Relaxed surfaces of YIr2O6 (P-31m)

Miller indices refer to the conventional cell with roughly a = 5.3 Å, c = 4.8 Å. A slab's termination, or an adsorbate's site, needn't be the most stable one. Unless it was free, the lattice is the bulk crystal's, which may come from another functional.

A (0001) slab (16 Ir, 48 O and 8 Y atoms), relaxed in r2SCAN:
72
Lattice="5.2051 0 0 0 9.0155 0 0 0 34.4162" pbc="T T F"
O 3.064 0 8.657
O 1.027 1.856 8.781
O 1.027 7.16 8.781
O 3.619 2.833 8.989
O 0.621 4.508 9.031
O 3.619 6.183 8.989
Y 5.167 0 9.102
Ir 2.59 1.545 9.896
Ir 2.59 7.471 9.896
Ir 0.03 3.049 10
Ir 0.03 5.966 10
O 1.642 0 10.816
O 4.393 1.368 10.872
O 4.393 7.648 10.872
O 1.68 2.877 11.1
O 1.68 6.138 11.1
O 4.457 4.508 11.163
Y 2.593 4.508 12.382
Y 0.006 0 12.516
O 3.306 0 13.72
O 0.937 1.634 13.756
O 3.544 2.883 13.751
O 0.741 4.508 13.783
O 3.544 6.132 13.751
O 0.937 7.382 13.756
Ir 2.603 1.507 14.817
Ir 5.204 3.01 14.825
Ir 5.204 6.006 14.825
Ir 2.603 7.509 14.817
O 1.858 0 15.864
O 4.275 1.607 15.868
O 1.672 2.89 15.888
O 4.465 4.508 15.89
O 1.672 6.126 15.888
O 4.275 7.409 15.868
Y 0.007 0 17.217
Y 2.594 4.508 17.204
O 3.341 0 18.53
O 0.929 1.618 18.533
O 0.929 7.398 18.533
O 3.531 2.901 18.553
O 0.743 4.508 18.557
O 3.531 6.115 18.553
Ir 2.602 1.498 19.596
Ir 5.203 3.001 19.604
Ir 5.203 6.015 19.604
Ir 2.602 7.517 19.596
O 1.86 0 20.637
O 4.262 1.624 20.67
O 1.664 2.874 20.665
O 4.5 4.508 20.7
O 1.664 6.141 20.665
O 4.262 7.391 20.67
Y 2.596 4.508 21.905
Y 0.009 0 22.039
O 3.349 0 23.257
O 0.921 1.63 23.321
O 0.921 7.385 23.321
O 3.414 3.14 23.548
O 3.414 5.875 23.548
O 0.959 4.508 23.605
Ir 2.572 1.458 24.421
Ir 2.572 7.557 24.421
Ir 0.012 2.963 24.524
Ir 0.012 6.052 24.524
Y 2.639 4.508 25.319
O 1.98 0 25.39
O 4.187 1.675 25.431
O 4.187 7.341 25.431
O 1.574 2.652 25.64
O 1.574 6.363 25.64
O 4.742 4.508 25.763

A (0001) slab (8 Ir, 24 O and 4 Y atoms, net moment 0.1 μB), relaxed in r2SCAN with the first 18 atoms held:
36
Lattice="5.2051 0 0 -2.6025 4.5077 0 0 0 33.0854" pbc="T T F"
O 3.34 0 12.429
O 0.932 1.615 12.429
O -1.67 2.893 12.429
Ir 2.603 1.503 13.488
Ir 0 3.005 13.488
O 1.865 0 14.547
O -0.932 1.615 14.547
O 1.67 2.893 14.547
Y 0 0 15.877
O 3.34 0 17.208
O 0.932 1.615 17.208
O -1.67 2.893 17.208
Ir 2.603 1.503 18.267
Ir 0 3.005 18.267
O 1.865 0 19.326
O -0.932 1.615 19.326
O 1.67 2.893 19.326
Y 0 0 20.656
O 3.185 0 7.696
O 1.01 1.749 7.696
O -1.593 2.759 7.696
Ir 2.603 1.503 8.681
Ir 0 3.005 8.681
O 1.878 0 9.781
O -0.939 1.626 9.781
O 1.664 2.881 9.781
Y 0 0 11.071
O 3.615 0 22.287
O 0.795 1.377 22.287
O -1.807 3.131 22.287
Ir 2.603 1.503 23.268
Ir 0 3.005 23.268
Y 0 0 24.057
O 2.134 0 24.468
O -1.067 1.848 24.468
O 1.536 2.66 24.468

A (10-11) slab (16 Ir, 48 O and 8 Y atoms), relaxed in r2SCAN:
72
Lattice="5.2051 0 0 0 13.1391 0 0 0 27.5199" pbc="T T F"
O 3.539 6.313 7.682
O 0.936 12.883 7.682
O 1.772 2.426 7.937
O 4.374 8.995 7.937
Ir 2.475 0.772 8.319
Ir 5.077 7.341 8.319
O 0.852 5.594 8.452
O 3.455 12.163 8.452
O 4.268 1.422 8.96
Y 0.063 3.5 8.971
O 1.665 7.991 8.96
Y 2.665 10.069 8.971
Ir 2.536 6.23 9.309
Ir 5.138 12.799 9.309
O 3.291 4.406 9.715
O 0.689 10.976 9.715
O 1.658 0.424 10.01
O 4.26 6.993 10.01
O 0.93 3.294 10.906
O 3.533 9.864 10.906
O 1.767 5.945 11.132
O 4.369 12.514 11.132
Ir 2.601 4.186 11.56
Ir 5.204 10.756 11.56
O 3.537 2.455 11.858
O 0.935 9.024 11.858
Y 2.616 0.382 12.149
Y 0.014 6.951 12.149
O 4.258 4.88 12.36
O 1.655 11.449 12.36
Ir 5.2 3.151 12.679
Ir 2.597 9.72 12.679
O 0.73 1.338 13.015
O 3.332 7.907 13.015
O 1.672 4.006 13.306
O 4.275 10.575 13.306
O 3.533 0.238 14.214
O 0.931 6.807 14.214
O 4.475 2.906 14.505
O 1.873 9.475 14.505
Ir 0.006 1.093 14.841
Ir 2.608 7.662 14.841
O 3.55 5.933 15.16
O 0.947 12.503 15.16
Y 2.589 3.862 15.371
Y 5.191 10.432 15.371
O 1.668 1.789 15.661
O 4.271 8.359 15.661
Ir 2.604 0.058 15.959
Ir 0.002 6.627 15.959
O 0.836 4.869 16.388
O 3.438 11.438 16.388
O 4.275 0.95 16.614
O 1.672 7.519 16.614
O 3.548 3.82 17.51
O 0.945 10.389 17.51
O 4.516 6.407 17.805
O 1.914 12.976 17.805
Ir 0.067 4.583 18.21
Ir 2.669 11.153 18.21
Y 5.142 0.744 18.549
Y 2.54 7.314 18.549
O 0.937 2.822 18.56
O 3.54 9.392 18.56
O 1.75 5.22 19.068
O 4.353 11.789 19.068
Ir 2.731 3.472 19.2
Ir 0.128 10.042 19.2
O 3.433 1.818 19.583
O 0.831 8.388 19.583
O 4.269 4.5 19.838
O 1.666 11.07 19.838

A (10-12) slab (20 Ir, 60 O and 10 Y atoms, net moment 0.9 μB), relaxed in r2SCAN with the first 42 atoms held:
90
Lattice="5.2051 0 0 0 20.4077 0 0 0 28.3255" pbc="T T F"
O 0.932 9.4 11.872
O 0.932 19.604 11.872
Y 2.603 6.221 12.051
Y 2.603 16.425 12.051
O 4.273 3.042 12.23
O 4.273 13.246 12.23
O 3.535 8.271 12.471
O 3.535 18.475 12.471
Ir 2.603 9.995 12.755
Ir 2.603 20.199 12.755
O 1.865 1.615 12.987
O 1.865 11.819 12.987
O 0.738 6.844 13.227
O 0.738 17.048 13.227
Ir 0 8.668 13.459
Ir 0 18.872 13.459
O 4.273 0.188 13.743
O 4.273 10.392 13.743
O 3.535 5.417 13.984
O 3.535 15.621 13.984
Y 0 2.238 14.163
Y 0 12.442 14.163
O 1.67 9.263 14.342
O 1.67 19.467 14.342
O 0.932 4.289 14.582
O 0.932 14.492 14.582
Ir 0 6.013 14.866
Ir 0 16.216 14.866
O 4.467 7.836 15.098
O 4.467 18.04 15.098
O 3.34 2.862 15.339
O 3.34 13.065 15.339
Ir 2.603 4.685 15.57
Ir 2.603 14.889 15.57
O 1.67 6.409 15.855
O 1.67 16.613 15.855
O 0.932 1.435 16.095
O 0.932 11.638 16.095
Y 2.603 8.459 16.274
Y 2.603 18.663 16.274
O 4.273 5.28 16.453
O 4.273 15.484 16.453
O 0.926 17.451 7.735
O 3.502 16.681 8.164
Ir 2.433 18.169 8.626
O 1.896 19.902 8.85
O 0.479 14.952 9.05
Ir 5.09 16.754 9.184
O 4.262 18.57 9.478
O 3.556 3.091 9.784
O 3.564 13.351 9.893
Y 0.061 0.037 10.081
O 1.586 17.313 10.119
O 0.878 2.166 10.323
O 1.001 12.465 10.291
Ir 5.171 14.03 10.616
Ir 5.086 3.859 10.701
O 4.39 5.562 10.874
O 4.378 15.869 10.858
O 3.333 0.656 11.131
O 3.212 10.842 11.18
Ir 2.561 2.488 11.321
Ir 2.55 12.646 11.336
O 1.673 4.269 11.517
O 1.609 14.422 11.651
O 3.539 0.177 16.793
Ir 2.654 1.969 16.997
Ir 2.638 12.162 17.133
Y 5.171 13.642 17.117
O 1.878 3.802 17.197
O 3.443 10.267 17.192
O 2.06 14.096 17.309
O 0.8 19.256 17.462
Ir 0.132 0.571 17.607
O 1.063 9.008 17.797
Ir 0.078 10.761 17.927
O 4.34 2.259 17.985
Y 5.136 4.376 18.223
O 3.488 7.831 18.414
O 1.669 1.314 18.522
O 4.161 12.364 18.468
O 1.05 6.171 18.85
O 1.655 11.589 18.76
Ir 0.182 7.924 19.287
Y 2.725 9.784 19.409
O 3.31 4.631 19.62
Ir 2.909 6.372 19.707
O 4.896 9.865 19.706
O 1.825 8.01 20.338
O 4.343 7.135 20.659
